Relaxed point defects in AsS (Pbcn)

Each is one defect in a periodic cell, named by the atoms that it adds and removes. Nearby atoms may have rearranged, and its site needn't be the most stable one. Unless it was free, the lattice is the bulk crystal's, which may come from another functional.

One interstitial P atom (As64PS64, charge -3), loosely relaxed in r2SCAN+rVV10:
129
Lattice="7.4808 -10.3428 0 -7.4808 -10.3428 0 0 0 -18.4633" pbc="T T T"
As 2.607 -11.515 -18.147
As 0.995 -16.677 -17.926
S 2.771 -9.294 -17.859
As 1.003 -6.33 -17.885
S -4.535 -9.259 -17.804
S 6.145 -9.241 -17.848
S 0.833 -14.434 -17.745
As -5.162 -11.405 -17.702
S 0.828 -4.086 -17.699
S -2.758 -14.39 -17.552
S -2.766 -4.071 -17.538
S -1.039 -9.219 -17.386
As 6.136 -11.354 -17.032
As -2.746 -16.54 -16.831
As -2.787 -6.216 -16.797
As -1.04 -11.306 -16.588
P -6.837 -10.38 -16.318
S 2.847 -16.301 -15.465
S 2.901 -5.99 -15.464
S -0.964 -16.493 -15.357
S 0.886 -11.14 -15.342
S -1.024 -6.135 -15.309
S -2.776 -11.25 -15.067
S 4.832 -11.232 -15.147
As -4.633 -14.167 -14.793
As 2.819 -14.126 -14.83
As -0.927 -14.321 -14.746
As -0.93 -3.954 -14.718
As 0.941 -8.993 -14.646
S -6.331 -11.205 -14.477
As 4.847 -9.096 -14.438
As -2.843 -9.11 -14.323
As -6.428 -8.988 -13.954
As 0.965 -14.261 -13.118
As 4.649 -14.098 -13.066
As 0.986 -3.951 -13.074
As -2.787 -14.166 -13.044
As 2.827 -9.105 -12.953
As -0.841 -8.956 -12.817
As 6.511 -9.044 -12.462
S 1.062 -6.139 -12.5
S 1.018 -16.4 -12.395
As -4.526 -9.127 -12.358
S -2.904 -5.895 -12.357
S -2.801 -16.316 -12.339
S 2.78 -11.271 -12.316
S -0.827 -11.122 -12.165
S -4.642 -11.344 -11.888
S 6.552 -11.211 -11.911
As 2.811 -16.383 -10.902
As 2.78 -6.214 -10.937
As 1.025 -11.319 -10.789
S 2.855 -3.993 -10.481
S -0.778 -3.968 -10.291
S 2.781 -14.206 -10.242
As -6.367 -11.429 -10.174
S -0.828 -14.269 -10.093
S 1.015 -9.184 -10.114
As 4.883 -11.387 -9.994
S 4.599 -9.157 -9.968
S 1.108 -19.146 -9.893
As -0.943 -16.516 -9.862
S -2.78 -9.118 -9.884
As -0.827 -6.272 -9.853
As -2.754 -11.371 -9.847
As 1.098 -3.574 -9.102
As 1.037 -14.179 -8.698
S 0.938 -6.341 -8.588
As 2.72 -9.273 -8.495
As -4.708 -8.942 -8.471
S 0.902 -16.413 -8.442
S 2.885 -11.469 -8.352
S -4.655 -11.334 -8.378
S -2.726 -16.604 -8.321
S 6.536 -11.45 -8.261
S -2.664 -6.265 -8.308
S -1.015 -11.487 -8.185
As -0.971 -9.329 -7.567
As 6.56 -9.281 -7.575
As -2.686 -4.144 -7.579
As -2.804 -14.476 -7.549
S 2.928 -14.682 -6.227
S 0.858 -9.537 -6.178
S 2.868 -4.369 -6.189
S -1.032 -14.545 -6.053
S -6.609 -9.501 -6.132
S 4.769 -9.399 -6.064
S -0.954 -4.236 -6.06
S -2.739 -9.411 -6.015
As 0.889 -11.729 -5.675
As -4.629 -6.517 -5.616
As 2.824 -6.54 -5.599
As 0.924 -1.354 -5.563
As -0.96 -16.727 -5.506
As -2.834 -11.596 -5.497
As 4.694 -11.59 -5.548
As -0.927 -6.416 -5.516
As 2.74 -11.644 -3.966
As 0.974 -16.781 -3.918
As -0.928 -11.777 -3.868
As 0.967 -6.447 -3.888
As -4.705 -11.609 -3.827
As -2.819 -6.604 -3.834
As 4.643 -6.595 -3.818
As -0.931 -1.412 -3.833
S 2.616 -9.462 -3.398
S 1.009 -14.623 -3.266
S -0.902 -9.6 -3.3
S 6.571 -9.594 -3.151
S -4.793 -9.444 -3.219
S 1 -4.287 -3.235
S -2.887 -14.793 -3.086
S -2.865 -4.458 -3.101
As 0.855 -9.398 -1.894
As 2.759 -14.602 -1.765
As -6.576 -9.41 -1.748
As 2.751 -4.231 -1.729
S 0.846 -11.545 -1.157
S 4.369 -11.497 -1.2
S -6.565 -11.564 -1.097
S 2.73 -16.739 -1.041
As 4.513 -9.244 -0.992
S 2.714 -6.383 -1.007
S -0.868 -16.682 -0.882
S -2.761 -11.623 -0.91
S -0.87 -6.346 -0.833
As -1.062 -14.429 -0.676
As -2.634 -9.48 -0.677
As -1.051 -4.107 -0.64

One interstitial P atom (As64PS64, charge -1), loosely relaxed in r2SCAN+rVV10:
129
Lattice="7.4808 -10.3428 0 -7.4808 -10.3428 0 0 0 -18.4633" pbc="T T T"
As 1.033 -16.621 -17.88
As 2.717 -11.443 -17.83
As 1.021 -6.321 -17.848
S 0.85 -14.381 -17.681
As -4.719 -11.501 -17.721
S 2.91 -9.213 -17.664
S -4.562 -9.254 -17.595
S 0.845 -4.082 -17.646
S -2.726 -14.346 -17.513
S -0.996 -9.172 -17.49
S 6.479 -9.168 -17.477
S -2.732 -4.002 -17.495
As -2.752 -16.479 -16.762
As -0.949 -11.301 -16.757
As -2.779 -6.138 -16.752
As 6.509 -11.304 -16.739
S 2.858 -16.236 -15.409
S -6.614 -11.073 -15.379
S 0.894 -11.057 -15.412
S 2.887 -5.907 -15.416
S -0.994 -16.402 -15.266
S -2.71 -11.247 -15.242
S 4.754 -11.226 -15.237
S -1.028 -6.077 -15.248
As 0.916 -8.894 -14.762
As 0.919 -19.252 -14.713
As -0.96 -14.231 -14.656
As -4.643 -14.092 -14.731
As 2.82 -14.075 -14.734
As -2.792 -9.068 -14.662
As 4.697 -9.05 -14.651
As -0.962 -3.904 -14.652
As 2.769 -9.051 -13.053
As -0.912 -19.257 -12.954
As 0.949 -14.235 -13.04
As -2.827 -14.101 -12.954
As 4.641 -14.093 -12.963
As -4.688 -9.078 -13.02
As -0.913 -8.926 -12.988
As 0.961 -3.914 -13.044
S 2.704 -11.24 -12.511
S 1.023 -6.096 -12.484
S 1.002 -16.407 -12.444
S -4.759 -11.252 -12.441
S -0.852 -11.106 -12.422
S -2.858 -16.269 -12.308
S 6.619 -11.084 -12.31
S -2.897 -5.911 -12.293
As 0.932 -11.326 -11.02
As 2.77 -6.165 -10.976
As 2.747 -16.472 -10.926
As -6.516 -11.324 -10.934
S 0.945 -9.185 -10.267
S 2.718 -14.324 -10.202
S -6.49 -9.196 -10.184
S 4.521 -9.243 -10.177
S 2.738 -4.037 -10.223
S -0.835 -4.091 -10.114
S -0.86 -14.401 -10.02
As 4.651 -11.487 -10.026
S -2.863 -9.215 -10.024
As -2.672 -11.395 -9.892
As -1.072 -6.32 -9.863
As -1.007 -16.635 -9.792
As 2.681 -9.242 -8.732
As 1.001 -4.105 -8.658
As 1.016 -14.37 -8.598
S -4.556 -11.574 -8.483
S 2.859 -11.471 -8.5
As -4.907 -9.371 -8.454
S 0.813 -6.339 -8.464
S 0.856 -16.616 -8.371
S 6.348 -11.578 -8.443
S -2.788 -6.333 -8.291
S -2.735 -16.694 -8.247
S -1.006 -11.527 -8.238
As 6.396 -9.466 -7.692
As -2.818 -14.525 -7.565
As -2.722 -4.155 -7.6
As -1.015 -9.383 -7.538
P -6.55 -10 -6.606
S 2.953 -14.491 -6.24
S 0.845 -9.572 -6.18
S 2.828 -4.473 -6.208
S -1.097 -14.476 -6.053
S -0.986 -4.286 -6.069
S -2.776 -9.427 -6.024
S 4.83 -9.447 -6.017
As 2.757 -16.734 -5.633
As -0.947 -16.672 -5.49
As 0.924 -11.725 -5.501
As 2.817 -6.632 -5.528
As -0.979 -6.462 -5.472
As -2.795 -11.598 -5.399
As 4.729 -11.61 -5.4
As 0.96 -1.648 -5.377
S 1.151 -18.946 -5.246
As 0.949 -16.588 -3.87
As 2.802 -11.605 -3.799
As -2.885 -6.606 -3.833
As 4.658 -6.593 -3.783
As 0.932 -6.484 -3.844
As -0.904 -11.76 -3.733
As -4.639 -11.679 -3.714
As -0.907 -1.459 -3.687
S 1.043 -14.441 -3.172
S 2.744 -9.429 -3.196
S 0.994 -4.325 -3.182
S -2.896 -14.793 -3.058
S -2.856 -4.462 -3.069
S -0.873 -9.603 -3.042
S 6.65 -9.681 -2.89
S -4.638 -9.563 -2.885
As 2.813 -14.521 -1.703
As 0.979 -9.382 -1.702
As 2.757 -4.245 -1.696
As -6.474 -9.445 -1.507
S 2.736 -16.681 -0.987
S 1.008 -11.521 -0.958
S 2.737 -6.388 -0.957
S -0.832 -16.642 -0.832
S -6.465 -11.599 -0.824
S 4.59 -11.489 -0.783
S -0.853 -6.333 -0.79
S -2.859 -11.54 -0.689
As -1.012 -14.405 -0.639
As -2.743 -9.287 -0.615
As 4.792 -9.256 -0.638
As -1.012 -4.093 -0.61

One interstitial P atom (As64PS64, charge +1), loosely relaxed in r2SCAN+rVV10:
129
Lattice="7.4808 -10.3428 0 -7.4808 -10.3428 0 0 0 -18.4633" pbc="T T T"
As 2.777 -11.605 -18.202
As -4.869 -11.632 -18.122
S 2.975 -9.362 -18.027
As 1.02 -6.36 -17.85
As 1.023 -16.712 -17.84
S -4.657 -9.412 -17.776
S 0.843 -14.476 -17.661
S 0.837 -4.125 -17.69
S -2.742 -4.09 -17.554
S -2.737 -14.406 -17.503
S -1.022 -9.23 -17.546
S 6.63 -9.449 -17.173
As 5.551 -11.423 -16.826
As -2.758 -16.52 -16.698
As -0.951 -11.32 -16.655
As -2.761 -6.194 -16.696
P 0.414 -0.734 -16.716
S 2.887 -16.234 -15.366
S 0.959 -11.038 -15.424
S 2.871 -5.9 -15.375
S -1.001 -16.4 -15.203
S -2.7 -11.208 -15.178
S -1 -6.051 -15.217
As -4.649 -14.063 -14.769
As 2.858 -14.053 -14.755
As -0.943 -14.207 -14.68
S 4.794 -11.225 -14.722
S -6.452 -11.027 -14.741
As 0.975 -8.878 -14.722
As -0.949 -3.863 -14.661
As -2.776 -9.031 -14.566
As 1.002 -19.138 -14.356
As 4.765 -9.006 -14.397
As 0.977 -14.156 -13.066
As 0.966 -3.812 -13.054
As -2.823 -14.002 -12.999
As 4.672 -14.026 -12.967
As -0.852 -8.843 -12.953
As 2.757 -8.965 -12.906
As -4.548 -8.953 -12.755
As -0.88 -19.114 -12.651
S 1.033 -16.317 -12.414
S 1.027 -5.972 -12.417
S -2.86 -16.149 -12.279
S 2.714 -11.144 -12.321
S -0.852 -10.992 -12.251
S -2.859 -5.83 -12.257
S -4.649 -11.139 -12.184
S 6.665 -10.951 -12.053
As 2.782 -16.381 -10.902
As 2.785 -6.033 -10.924
As 0.952 -11.21 -10.84
As -6.443 -11.193 -10.702
S 2.756 -14.234 -10.175
S 2.756 -3.888 -10.186
S 0.99 -9.062 -10.123
S -0.825 -14.294 -10.033
S 4.579 -9.115 -9.998
S -6.408 -9.045 -10.022
S -0.833 -3.947 -10.038
As 4.74 -11.36 -9.893
S -2.819 -9.11 -9.927
As -0.999 -6.189 -9.872
As -1.004 -16.533 -9.849
As -2.686 -11.357 -9.84
As 1.034 -14.31 -8.609
As 2.72 -9.156 -8.551
As 1.032 -3.966 -8.623
As -4.665 -9.14 -8.452
S 0.852 -16.549 -8.421
S -4.52 -11.391 -8.369
S 2.876 -11.396 -8.434
S 0.857 -6.205 -8.438
S -2.732 -16.615 -8.282
S 6.467 -11.463 -8.295
S -0.946 -11.444 -8.252
S -2.725 -6.283 -8.292
As -0.929 -9.298 -7.555
As 6.515 -9.327 -7.574
As -2.749 -14.485 -7.52
As -2.764 -4.154 -7.523
S 2.88 -14.755 -6.163
S -6.594 -9.576 -6.218
S 0.9 -9.536 -6.156
S 2.884 -4.385 -6.172
S 4.739 -9.428 -6.064
S -1.001 -14.589 -6.007
S -2.683 -9.397 -6.024
S -1.011 -4.25 -6.015
As 0.967 -1.428 -5.67
As 0.917 -11.719 -5.574
As 4.681 -11.634 -5.591
As 2.83 -6.563 -5.583
As -0.943 -16.782 -5.486
As -2.748 -11.594 -5.529
As -4.648 -6.59 -5.547
As -0.956 -6.437 -5.468
As -0.896 -1.518 -3.951
As 0.955 -16.845 -3.857
As -4.669 -11.653 -3.929
As 2.807 -11.697 -3.908
As 0.965 -6.488 -3.873
As -0.905 -11.809 -3.816
As -2.827 -6.646 -3.777
As 4.654 -6.633 -3.819
S 6.608 -9.682 -3.313
S -4.766 -9.479 -3.32
S 2.686 -9.474 -3.276
S 1.004 -14.694 -3.196
S -0.884 -9.63 -3.168
S 1.016 -4.342 -3.205
S -2.858 -14.85 -3.061
S -2.877 -4.505 -3.05
As -6.561 -9.475 -1.879
As 2.76 -14.669 -1.705
As 0.814 -9.474 -1.703
As 2.781 -4.303 -1.722
As 4.382 -9.368 -1.443
S -6.513 -11.658 -1.329
S 4.526 -11.594 -1.331
S 0.929 -11.643 -1.111
S 2.729 -16.8 -0.965
S 2.748 -6.436 -0.96
S -2.845 -11.574 -0.946
S -0.859 -16.761 -0.762
S -0.84 -6.409 -0.806
As -2.748 -9.359 -0.664
As -1.016 -4.168 -0.659
As -1.03 -14.514 -0.611

One interstitial P atom (As64PS64, charge -2, atomic moments summing to 0.5 μB), loosely relaxed in r2SCAN+rVV10:
129
Lattice="7.4808 -10.3428 0 -7.4808 -10.3428 0 0 0 -18.4633" pbc="T T T"
As -4.726 -11.588 -18.138
As 2.777 -11.373 -17.951
S -4.554 -9.229 -18.04
As 0.974 -6.198 -17.757
As 1.021 -16.458 -17.72
S 2.941 -9.125 -17.745
S 0.813 -14.21 -17.619
S -1.03 -9.114 -17.599
S 6.535 -9.069 -17.555
S 0.826 -3.964 -17.547
S -2.757 -14.259 -17.445
S 4.77 -14.075 -17.444
As -0.984 -11.238 -16.772
As 6.55 -11.205 -16.786
As -2.852 -5.945 -16.755
As -2.771 -16.397 -16.705
P -4.565 -8.252 -16.282
S 0.854 -10.994 -15.459
S 2.797 -15.956 -15.383
S -2.789 -11.18 -15.352
S -6.618 -10.988 -15.411
S 2.876 -5.858 -15.35
S 4.758 -11.186 -15.344
S -1.01 -16.327 -15.217
S -1.108 -6.042 -15.193
As 0.896 -8.865 -14.661
As 0.811 -19.212 -14.589
As -4.676 -14.065 -14.599
As 4.727 -9.06 -14.59
As -2.884 -9.04 -14.63
As -0.988 -14.172 -14.541
As 2.814 -13.878 -14.481
As -1.003 -3.909 -14.481
As 2.794 -9.091 -13.031
As 0.88 -14.238 -12.876
As -4.78 -9.099 -12.921
As 0.944 -3.972 -12.9
As -2.846 -14.137 -12.832
As 6.469 -9.068 -12.794
As -0.812 -8.98 -12.824
As 4.636 -14.177 -12.739
S 2.773 -11.268 -12.467
S 0.924 -16.434 -12.397
S -4.814 -11.295 -12.445
S 1.046 -6.157 -12.371
S -2.847 -16.312 -12.251
S -0.77 -11.154 -12.283
S 6.561 -11.264 -12.244
S -2.977 -6.034 -12.236
As 2.654 -16.561 -10.875
As -6.564 -11.485 -10.875
As 1.063 -11.388 -10.89
As 2.836 -6.228 -10.881
S -6.535 -9.317 -10.156
S 1.128 -9.248 -10.188
S 2.63 -14.45 -10.111
S -2.911 -9.256 -10.083
S 2.757 -4.116 -10.074
As -2.709 -11.458 -9.916
S 4.689 -9.43 -9.932
S -0.863 -4.285 -9.947
As 4.76 -11.786 -9.809
S -0.942 -14.414 -9.742
As -1.003 -6.505 -9.742
As -1.015 -17.26 -9.261
As 0.883 -14.455 -8.496
As 2.804 -9.376 -8.507
As -4.833 -9.329 -8.5
As 1.016 -4.216 -8.468
S -4.575 -11.565 -8.447
S -1.023 -1.6 -8.437
S 2.873 -11.621 -8.324
S -0.964 -11.517 -8.349
S 0.854 -6.468 -8.331
S -2.758 -6.498 -8.197
S 0.839 -16.744 -8.082
As 6.466 -9.34 -8.056
S -2.791 -16.733 -7.959
As -2.647 -14.486 -7.692
As -0.981 -9.372 -7.67
As -2.764 -4.314 -7.572
S -6.537 -9.486 -6.426
S 0.845 -9.58 -6.271
S 4.825 -9.302 -6.284
S 2.791 -4.383 -6.191
S 2.952 -14.77 -6.094
S -2.724 -9.445 -6.148
S -0.993 -4.298 -6.055
S -1.036 -14.532 -5.993
As -6.53 -11.64 -5.778
As 4.757 -11.49 -5.714
As 0.951 -11.75 -5.648
As -2.755 -11.625 -5.57
As 2.771 -6.502 -5.476
As -0.975 -16.715 -5.4
As -4.635 -6.565 -5.399
As -0.972 -6.435 -5.342
As -4.701 -11.62 -4.008
As 2.874 -11.568 -4.018
As -0.872 -1.355 -4.019
As -0.876 -11.8 -3.876
As 0.944 -16.713 -3.756
As 4.614 -6.523 -3.721
As 0.932 -6.398 -3.745
As -2.819 -6.541 -3.625
S -4.717 -9.436 -3.378
S 2.776 -9.399 -3.375
S 6.629 -9.554 -3.266
S 1.031 -14.541 -3.152
S -0.803 -9.63 -3.189
S 0.951 -4.232 -3.124
S -2.924 -14.711 -3.028
S -2.848 -4.37 -2.976
As -6.502 -9.306 -1.939
As 1.07 -9.332 -1.856
As 2.78 -14.442 -1.658
As 2.727 -4.159 -1.673
S -6.473 -11.47 -1.14
S 1.066 -11.455 -1.069
S -2.845 -11.479 -1.02
S 4.631 -11.345 -0.894
As -2.461 -9.241 -0.929
S 2.691 -6.28 -0.887
S 2.751 -16.55 -0.826
S -0.832 -16.549 -0.732
As 4.82 -9.109 -0.661
S -0.913 -6.201 -0.673
As -1.045 -14.32 -0.572
As -1.032 -3.928 -0.526

One interstitial P atom (As64PS64, atomic moments summing to 0.6 μB), loosely relaxed in r2SCAN+rVV10:
129
Lattice="7.4808 -10.3428 0 -7.4808 -10.3428 0 0 0 -18.4633" pbc="T T T"
As 1.025 -16.628 -17.877
As 1.02 -6.335 -17.867
As 2.725 -11.454 -17.847
S 0.849 -14.388 -17.683
As -4.722 -11.51 -17.721
S 2.916 -9.219 -17.667
S 0.84 -4.096 -17.66
S -4.569 -9.262 -17.595
S -2.738 -14.358 -17.513
S -0.991 -9.187 -17.485
S 6.486 -9.178 -17.483
S -2.729 -4.018 -17.503
As -2.762 -16.494 -16.761
As -0.943 -11.318 -16.748
As 6.505 -11.316 -16.735
As -2.776 -6.154 -16.749
S 2.859 -16.25 -15.415
S -6.616 -11.082 -15.38
S 0.906 -11.069 -15.409
S 2.876 -5.917 -15.42
S -1.001 -16.412 -15.271
S -1.023 -6.082 -15.252
S -2.704 -11.255 -15.24
S 4.748 -11.233 -15.24
As 0.92 -8.902 -14.765
As 0.918 -19.258 -14.722
As -0.964 -14.24 -14.664
As -4.652 -14.099 -14.739
As 2.822 -14.087 -14.745
As -2.786 -9.071 -14.672
As 4.698 -9.056 -14.651
As -0.964 -3.907 -14.658
As 0.948 -14.237 -13.051
As 2.769 -9.053 -13.05
As -0.909 -19.255 -12.955
As -2.834 -14.103 -12.964
As 4.641 -14.092 -12.968
As -4.686 -9.072 -13.031
As -0.908 -8.916 -12.994
As 0.955 -3.912 -13.046
S 2.697 -11.24 -12.493
S 1.012 -6.09 -12.467
S 0.999 -16.41 -12.45
S -4.752 -11.247 -12.44
S -0.862 -11.091 -12.389
S -2.869 -16.268 -12.302
S 6.611 -11.084 -12.306
S -2.89 -5.912 -12.295
As 0.933 -11.32 -11
As 2.762 -6.164 -10.968
As 2.748 -16.479 -10.946
As -6.515 -11.326 -10.948
S 0.943 -9.177 -10.252
S 2.717 -14.332 -10.212
S -6.486 -9.196 -10.187
S 4.52 -9.243 -10.164
S 2.729 -4.031 -10.213
S -0.85 -4.086 -10.086
S -0.87 -14.404 -10.045
As 4.646 -11.487 -10.022
S -2.87 -9.21 -10.026
As -2.664 -11.412 -9.888
As -1.062 -6.318 -9.852
As -1.022 -16.64 -9.81
As 2.678 -9.237 -8.72
As 1 -14.374 -8.635
As 1.002 -4.096 -8.648
S -4.545 -11.559 -8.486
S 2.859 -11.467 -8.491
As -4.838 -9.345 -8.537
S 0.842 -16.616 -8.389
S 6.351 -11.571 -8.432
S 0.811 -6.331 -8.441
S -2.783 -6.345 -8.266
S -2.734 -16.696 -8.242
S -1.002 -11.521 -8.233
As 6.386 -9.454 -7.707
As -2.823 -14.527 -7.568
As -2.743 -4.179 -7.592
As -0.995 -9.381 -7.522
P -6.55 -10.001 -6.625
S 2.893 -14.584 -6.241
S 0.858 -9.575 -6.17
S 2.828 -4.466 -6.21
S -1.014 -4.284 -6.054
S -1.097 -14.466 -6.049
S -2.763 -9.419 -6.014
S 4.816 -9.435 -6.03
As 2.744 -16.749 -5.523
As -0.967 -16.644 -5.473
As 0.934 -11.731 -5.499
As 2.824 -6.621 -5.525
As -0.969 -6.459 -5.469
As -2.788 -11.59 -5.398
As 4.741 -11.593 -5.404
As 0.985 -1.652 -5.38
S 1.199 -18.927 -5.279
As 0.896 -16.572 -3.788
As 2.812 -11.585 -3.798
As -2.854 -6.592 -3.788
As 4.652 -6.586 -3.768
As 0.942 -6.49 -3.838
As -4.631 -11.658 -3.709
As -0.898 -11.742 -3.73
As -0.88 -1.43 -3.698
S 1.031 -14.43 -3.151
S 2.745 -9.418 -3.186
S 0.989 -4.326 -3.205
S -2.904 -14.782 -3.067
S -2.866 -4.445 -3.082
S -0.868 -9.591 -3.037
S 6.693 -9.632 -2.966
S -4.615 -9.54 -2.895
As 2.812 -14.523 -1.68
As 0.979 -9.375 -1.692
As 2.747 -4.243 -1.707
As -6.455 -9.452 -1.525
S 2.734 -16.685 -0.993
S 1.012 -11.522 -0.971
S 2.734 -6.388 -0.978
S -0.841 -16.647 -0.828
S -6.467 -11.598 -0.834
S 4.598 -11.483 -0.802
S -0.855 -6.345 -0.812
S -2.86 -11.54 -0.691
As -1.023 -14.408 -0.629
As -2.733 -9.287 -0.593
As 4.788 -9.246 -0.621
As -1.013 -4.103 -0.613

One interstitial Na atom (As64NaS64, charge +1), loosely relaxed in r2SCAN+rVV10:
129
Lattice="7.4808 -10.3428 0 -7.4808 -10.3428 0 0 0 -18.4633" pbc="T T T"
As 1.008 -16.583 -17.87
As -4.696 -11.414 -17.947
As 2.724 -11.443 -17.88
As 1.028 -6.28 -17.875
S -4.507 -9.178 -17.768
S 0.837 -14.346 -17.673
S 2.895 -9.207 -17.673
S 0.861 -4.04 -17.677
S 6.421 -9.021 -17.65
S -2.754 -14.291 -17.508
S -0.984 -9.157 -17.503
S -2.703 -3.966 -17.509
As 6.566 -11.148 -16.971
As -2.822 -6.13 -16.866
As -2.76 -16.434 -16.793
As -0.985 -11.292 -16.751
S -6.455 -10.717 -15.77
S 2.869 -16.209 -15.455
S 0.862 -11.095 -15.403
S -1.043 -6.236 -15.356
S 2.882 -5.936 -15.425
S -1.019 -16.357 -15.272
S -2.756 -11.253 -15.252
S 4.978 -11.205 -15.259
As 0.937 -19.031 -14.706
As -4.687 -14.148 -14.701
As 2.846 -14.059 -14.745
As 4.713 -9.031 -14.673
As 0.915 -8.939 -14.724
As -0.949 -4.136 -14.684
As -0.97 -14.192 -14.648
As -2.807 -9.085 -14.647
Na 0.002 -1.67 -13.846
As -0.942 -19.038 -12.972
As 0.967 -14.189 -13.048
As 4.685 -14.15 -12.995
As 2.804 -9.087 -13.043
As -4.712 -9.037 -13.011
As -0.921 -8.94 -12.962
As 0.945 -4.138 -13.013
As -2.851 -14.055 -12.949
S 1.022 -16.361 -12.44
S 2.759 -11.254 -12.439
S -4.972 -11.212 -12.429
S 1.048 -6.242 -12.353
S -2.864 -16.211 -12.256
S -0.858 -11.099 -12.291
S -2.88 -5.941 -12.28
S 6.457 -10.725 -11.918
As 2.759 -16.441 -10.915
As 0.986 -11.301 -10.94
As 2.826 -6.135 -10.843
As -6.565 -11.161 -10.719
S 2.758 -14.302 -10.193
S 0.99 -9.165 -10.19
S 2.708 -3.975 -10.193
S -0.834 -14.358 -10.032
S -2.891 -9.213 -10.014
S -6.42 -9.033 -10.043
S -0.855 -4.054 -10.026
S 4.513 -9.187 -9.921
As -1.008 -16.594 -9.827
As -2.722 -11.45 -9.816
As -1.026 -6.292 -9.82
As 4.698 -11.424 -9.747
As 1.03 -14.361 -8.618
As 0.997 -4.056 -8.596
As -4.68 -9.197 -8.492
As 2.646 -9.22 -8.536
S 0.852 -16.597 -8.41
S -4.6 -11.458 -8.409
S 0.843 -6.294 -8.408
S -2.734 -16.669 -8.263
S -1.007 -11.528 -8.253
S 2.844 -11.457 -8.339
S -2.748 -6.344 -8.257
S 6.458 -11.492 -8.225
As -2.771 -14.535 -7.501
As -0.971 -9.386 -7.499
As 6.494 -9.348 -7.481
As -2.767 -4.206 -7.501
S 2.873 -14.78 -6.159
S -6.611 -9.599 -6.156
S 2.859 -4.437 -6.171
S 0.85 -9.633 -6.139
S -1.014 -14.612 -6.013
S -2.73 -9.471 -6.008
S 4.736 -9.446 -5.994
S -1.007 -4.281 -6.014
As 0.916 -11.801 -5.494
As -4.647 -6.602 -5.494
As 2.828 -6.6 -5.505
As 0.91 -1.425 -5.501
As -0.955 -16.788 -5.423
As -2.79 -11.651 -5.425
As 4.702 -11.629 -5.422
As -0.955 -6.458 -5.422
As 0.959 -16.785 -3.809
As -4.699 -11.626 -3.811
As 2.793 -11.649 -3.809
As 0.959 -6.456 -3.81
As -0.912 -11.801 -3.74
As -2.824 -6.596 -3.728
As 4.65 -6.598 -3.739
As -0.908 -1.426 -3.729
S 1.013 -14.609 -3.22
S 2.728 -9.467 -3.233
S -4.737 -9.44 -3.247
S 1.006 -4.279 -3.218
S -2.874 -14.775 -3.078
S -0.849 -9.633 -3.097
S 6.609 -9.599 -3.079
S -2.86 -4.431 -3.065
As -6.492 -9.342 -1.758
As 2.774 -14.528 -1.732
As 0.974 -9.381 -1.739
As 2.769 -4.199 -1.732
S 2.732 -16.662 -0.971
S -6.457 -11.482 -1.006
S 1.007 -11.52 -0.98
S 2.746 -6.338 -0.978
S -2.847 -11.444 -0.896
S -0.855 -16.591 -0.823
S 4.599 -11.447 -0.825
S -0.842 -6.289 -0.822
As -2.643 -9.207 -0.693
As 4.681 -9.186 -0.736
As -1.028 -14.354 -0.621
As -0.993 -4.05 -0.642
